Relaxed crystal structures

TaNb3O10 (P1), relaxed in r2SCAN:
{"group": "P1", "cell": {"a": 6.849, "b": 4.886, "c": 5.564, "alpha": 89.84, "beta": 103.32, "gamma": 69.21}, "sites": [["Ta", "1a", 0.28, 0.107, 0.262], ["Nb", "1a", 0.7171, 0.3892, 0.2502], ["Nb", "1a", 0.7132, 0.9065, 0.7507], ["Nb", "1a", 0.2726, 0.6218, 0.7597], ["O", "1a", -0.0035, 0.1125, 0.2529], ["O", "1a", -0.0066, 0.9041, 0.7498], ["O", "1a", 0.2156, 0.3442, 0.9768], ["O", "1a", 0.7752, 0.5618, 0.5285], ["O", "1a", 0.776, 0.6717, 0.0296], ["O", "1a", 0.216, 0.4511, 0.4777], ["O", "1a", 0.5832, 0.142, 0.3737], ["O", "1a", 0.4059, 0.7331, 0.1307], ["O", "1a", 0.4054, 0.8724, 0.6291], ["O", "1a", 0.586, 0.2822, 0.8748]]}

BiTaO4 (C2/c), relaxed in r2SCAN:
{"group": "C2/c", "cell": {"a": 12.151, "b": 4.966, "c": 5.632, "beta": 100.78}, "sites": [["Bi", "4e", 0, 0.2797, 0.25], ["Ta", "4c", 0.25, 0.25, 0], ["O", "8f", 0.1978, -0.0146, 0.7371], ["O", "8f", 0.0968, 0.4097, 0.9523]]}

PbBi2Ta2O9 (Fmm2), relaxed in r2SCAN:
{"group": "Fmm2", "cell": {"a": 5.576, "b": 25.164, "c": 5.63}, "sites": [["Pb", "4a", 0, 0, 0.06], ["Bi", "8c", 0, 0.2006, 0.1368], ["Ta", "8c", 0, 0.4154, 0.032], ["O", "4a", 0, 0, 0.496], ["O", "8c", 0, 0.3412, 1.0015], ["O", "8b", 0.25, 0.25, 0.3288], ["O", "16e", 0.2453, 0.0777, 0.2591]]}

PbNb2O6 (P21/c), relaxed in r2SCAN:
{"group": "P2_1/c", "cell": {"a": 8.822, "b": 5.097, "c": 5.66, "beta": 109.31}, "sites": [["Pb", "2a", 0, 0, 0], ["Nb", "4e", 0.3425, 0.5026, 0.2239], ["O", "4e", 0.1467, 0.6305, 0.2127], ["O", "4e", 0.2771, 0.3025, 0.9363], ["O", "4e", 0.5628, 0.3079, 0.3899]]}

Ta3O6N (Cc), relaxed in r2SCAN:
{"group": "Cc", "cell": {"a": 17.44, "b": 4.859, "c": 5.612, "beta": 90.42}, "sites": [["Ta", "4a", 0.1, 0.2563, 0.826], ["Ta", "4a", 0.9023, 0.2541, 0.6746], ["Ta", "4a", 0.2489, 0.2623, 0.5149], ["O", "4a", 0.001, 0.1006, 0.746], ["O", "4a", 0.0749, 0.4437, 0.0967], ["O", "4a", 0.9254, 0.4441, 0.4029], ["O", "4a", 0.1482, 0.0612, 0.4992], ["O", "4a", 0.8551, 0.0678, 1.0028], ["N", "4a", 0.2108, 0.4304, 0.7979], ["O", "4a", 0.7945, 0.4278, 0.6955]]}

Pb3MgTa2O9 (P3m1), relaxed in r2SCAN:
{"group": "P3m1", "cell": {"a": 5.703, "c": 7.072}, "sites": [["Pb", "1a", 0, 0, 0.045], ["Pb", "1b", "1/3", "2/3", 0.6984], ["Pb", "1c", "2/3", "1/3", 0.387], ["Mg", "1a", 0, 0, 0.5081], ["Ta", "1b", "1/3", "2/3", 0.1792], ["Ta", "1c", "2/3", "1/3", 0.8286], ["O", "3d", 0.4954, 0.5046, -0.0153], ["O", "3d", 0.1661, 0.8339, 0.3121], ["O", "3d", 0.8246, 0.1754, 0.6593]]}
